Relaxed structures from a DFT study of the reaction CH3* + H* → CH2* + H2(g) (elimination from an adsorbed fragment; the group's H leaves with the other site's H, and its C atom bonds to that site) at two neighbouring atoms of a step's edge (Si-CH3 and Si-H) on otherwise H-covered 4H-SiC(000-1) with bilayer steps

They can include metastable forms and reference structures, such as a clean host or a free molecule. Learned potentials proposed many of the starting structures, and made any amorphous part.

A slab (C81H72Si80), relaxed in r2SCAN+rVV10 with the first 96 atoms held:
233
Lattice="12.2996 0 0 0 21.3035 0 0 0 22.5" pbc="T T F"
H 0 0 6
H 3.075 0 6
H 6.15 0 6
H 9.225 0 6
H 1.537 2.663 6
H 4.612 2.663 6
H 7.687 2.663 6
H 10.762 2.663 6
H 0 5.326 6
H 3.075 5.326 6
H 6.15 5.326 6
H 9.225 5.326 6
H 1.537 7.989 6
H 4.612 7.989 6
H 7.687 7.989 6
H 10.762 7.989 6
H 0 10.652 6
H 3.075 10.652 6
H 6.15 10.652 6
H 9.225 10.652 6
H 1.537 13.315 6
H 4.612 13.315 6
H 7.687 13.315 6
H 10.762 13.315 6
H 0 15.978 6
H 3.075 15.978 6
H 6.15 15.978 6
H 9.225 15.978 6
H 1.537 18.641 6
H 4.612 18.641 6
H 7.687 18.641 6
H 10.762 18.641 6
Si 0 0 7.49
Si 3.075 0 7.49
Si 6.15 0 7.49
Si 9.225 0 7.49
Si 1.537 2.663 7.49
Si 4.612 2.663 7.49
Si 7.687 2.663 7.49
Si 10.762 2.663 7.49
Si 0 5.326 7.49
Si 3.075 5.326 7.49
Si 6.15 5.326 7.49
Si 9.225 5.326 7.49
Si 1.537 7.989 7.49
Si 4.612 7.989 7.49
Si 7.687 7.989 7.49
Si 10.762 7.989 7.49
Si 0 10.652 7.49
Si 3.075 10.652 7.49
Si 6.15 10.652 7.49
Si 9.225 10.652 7.49
Si 1.537 13.315 7.49
Si 4.612 13.315 7.49
Si 7.687 13.315 7.49
Si 10.762 13.315 7.49
Si 0 15.978 7.49
Si 3.075 15.978 7.49
Si 6.15 15.978 7.49
Si 9.225 15.978 7.49
Si 1.537 18.641 7.49
Si 4.612 18.641 7.49
Si 7.687 18.641 7.49
Si 10.762 18.641 7.49
C 0 1.775 8.117
C 3.075 1.775 8.117
C 6.15 1.775 8.117
C 9.225 1.775 8.117
C 1.537 4.438 8.117
C 4.612 4.438 8.117
C 7.687 4.438 8.117
C 10.762 4.438 8.117
C 0 7.101 8.117
C 3.075 7.101 8.117
C 6.15 7.101 8.117
C 9.225 7.101 8.117
C 1.537 9.764 8.117
C 4.612 9.764 8.117
C 7.687 9.764 8.117
C 10.762 9.764 8.117
C 0 12.427 8.117
C 3.075 12.427 8.117
C 6.15 12.427 8.117
C 9.225 12.427 8.117
C 1.537 15.09 8.117
C 4.612 15.09 8.117
C 7.687 15.09 8.117
C 10.762 15.09 8.117
C 0 17.753 8.117
C 3.075 17.753 8.117
C 6.15 17.753 8.117
C 9.225 17.753 8.117
C 1.537 20.416 8.117
C 4.612 20.416 8.117
C 7.687 20.416 8.117
C 10.762 20.416 8.117
Si 0 1.78 10.002
Si 3.074 1.776 10.002
Si 6.151 1.776 10.002
Si 9.225 1.78 10.002
Si 1.54 4.441 10
Si 4.612 4.427 9.979
Si 7.685 4.44 10
Si 10.762 4.441 9.998
Si 0.003 7.102 10.001
Si 3.083 7.102 9.997
Si 6.142 7.102 9.997
Si 9.222 7.102 10.001
Si 1.552 9.751 10.016
Si 4.612 9.774 10.003
Si 7.673 9.752 10.016
Si 10.762 9.754 10.007
Si 0.003 12.413 10.004
Si 3.071 12.436 9.991
Si 6.154 12.436 9.991
Si 9.222 12.413 10.004
Si 1.533 15.094 10.006
Si 4.612 15.099 10.005
Si 7.692 15.094 10.007
Si 10.762 15.081 10.01
Si 9.228 17.747 10.013
Si 12.297 17.747 10.013
Si 3.073 17.751 10.012
Si 6.152 17.751 10.012
Si 1.536 20.422 9.985
Si 4.612 20.423 9.985
Si 7.689 20.422 9.985
Si 10.762 20.424 9.986
C 4.612 6.191 10.529
C 1.536 0.888 10.591
C 4.612 0.888 10.591
C 7.689 0.888 10.591
C 10.762 0.891 10.591
C 0.001 3.556 10.591
C 3.076 3.55 10.589
C 6.149 3.55 10.589
C 9.224 3.556 10.591
C 1.544 6.217 10.586
C 7.681 6.217 10.587
C 10.762 6.215 10.581
C 0.007 8.869 10.641
C 9.218 8.869 10.641
C 1.548 11.525 10.638
C 7.677 11.525 10.638
C 10.762 11.525 10.635
C 4.612 11.571 10.6
C 0.002 14.187 10.631
C 3.071 14.211 10.623
C 6.154 14.211 10.623
C 9.222 14.187 10.632
C 3.074 19.54 10.566
C 6.151 19.54 10.566
C 9.226 19.538 10.567
C 12.298 19.538 10.567
C 3.101 8.865 10.664
C 6.123 8.865 10.664
C 1.534 16.873 10.661
C 4.613 16.877 10.661
C 7.691 16.873 10.662
C 10.762 16.86 10.665
H 4.612 6.139 11.612
H 1.537 0.882 11.692
H 4.612 0.881 11.692
H 7.688 0.882 11.692
H 10.762 0.885 11.692
H -0.001 3.558 11.693
H 3.084 3.556 11.69
H 6.141 3.556 11.69
H 9.226 3.558 11.692
H 1.542 6.204 11.688
H 7.683 6.203 11.688
H 10.762 6.198 11.681
H 0 19.584 11.661
H 3.075 19.587 11.66
H 6.151 19.586 11.66
H 9.225 19.585 11.66
Si 0.022 8.833 12.525
Si 9.203 8.833 12.525
Si 1.573 11.483 12.532
Si 7.652 11.484 12.532
Si 10.762 11.49 12.527
Si 4.612 11.699 12.472
Si 0.007 14.155 12.521
Si 3.055 14.227 12.509
Si 6.17 14.227 12.509
Si 9.217 14.155 12.521
Si 3.277 8.896 12.558
Si 5.948 8.896 12.558
Si 10.762 16.825 12.566
Si 1.526 16.868 12.561
Si 4.613 16.871 12.561
Si 7.699 16.868 12.562
H 9.243 7.424 13.03
H 12.281 7.424 13.029
C 10.762 9.706 13.127
C 4.612 10.05 13.109
C 0.014 12.359 13.122
C 9.211 12.359 13.123
C 3.05 12.477 13.105
C 6.174 12.478 13.105
C 10.762 15.023 13.119
C 1.519 15.082 13.114
C 4.612 15.081 13.106
C 7.706 15.083 13.115
H 4.614 6.509 13.222
C 1.611 9.64 13.15
C 7.614 9.64 13.15
C 4.613 7.597 13.276
C 3.069 17.623 13.309
C 6.156 17.623 13.309
C 9.238 17.611 13.313
C 12.287 17.61 13.313
H 3.063 18.713 13.305
H 6.161 18.714 13.305
H 9.273 18.7 13.301
H 12.251 18.7 13.301
H 1.576 9.689 14.249
H 7.649 9.689 14.249
H 10.762 9.718 14.227
H 4.612 10.048 14.206
H 0.008 12.376 14.223
H 9.217 12.376 14.224
H 3.102 12.465 14.203
H 6.122 12.464 14.203
H 10.762 15.018 14.22
H 1.532 15.064 14.214
H 4.612 15.065 14.208
H 7.693 15.065 14.215
H 4.613 7.845 14.346
H 3.07 17.316 14.364
H 6.154 17.318 14.364
H 9.228 17.31 14.37
H 12.297 17.309 14.369
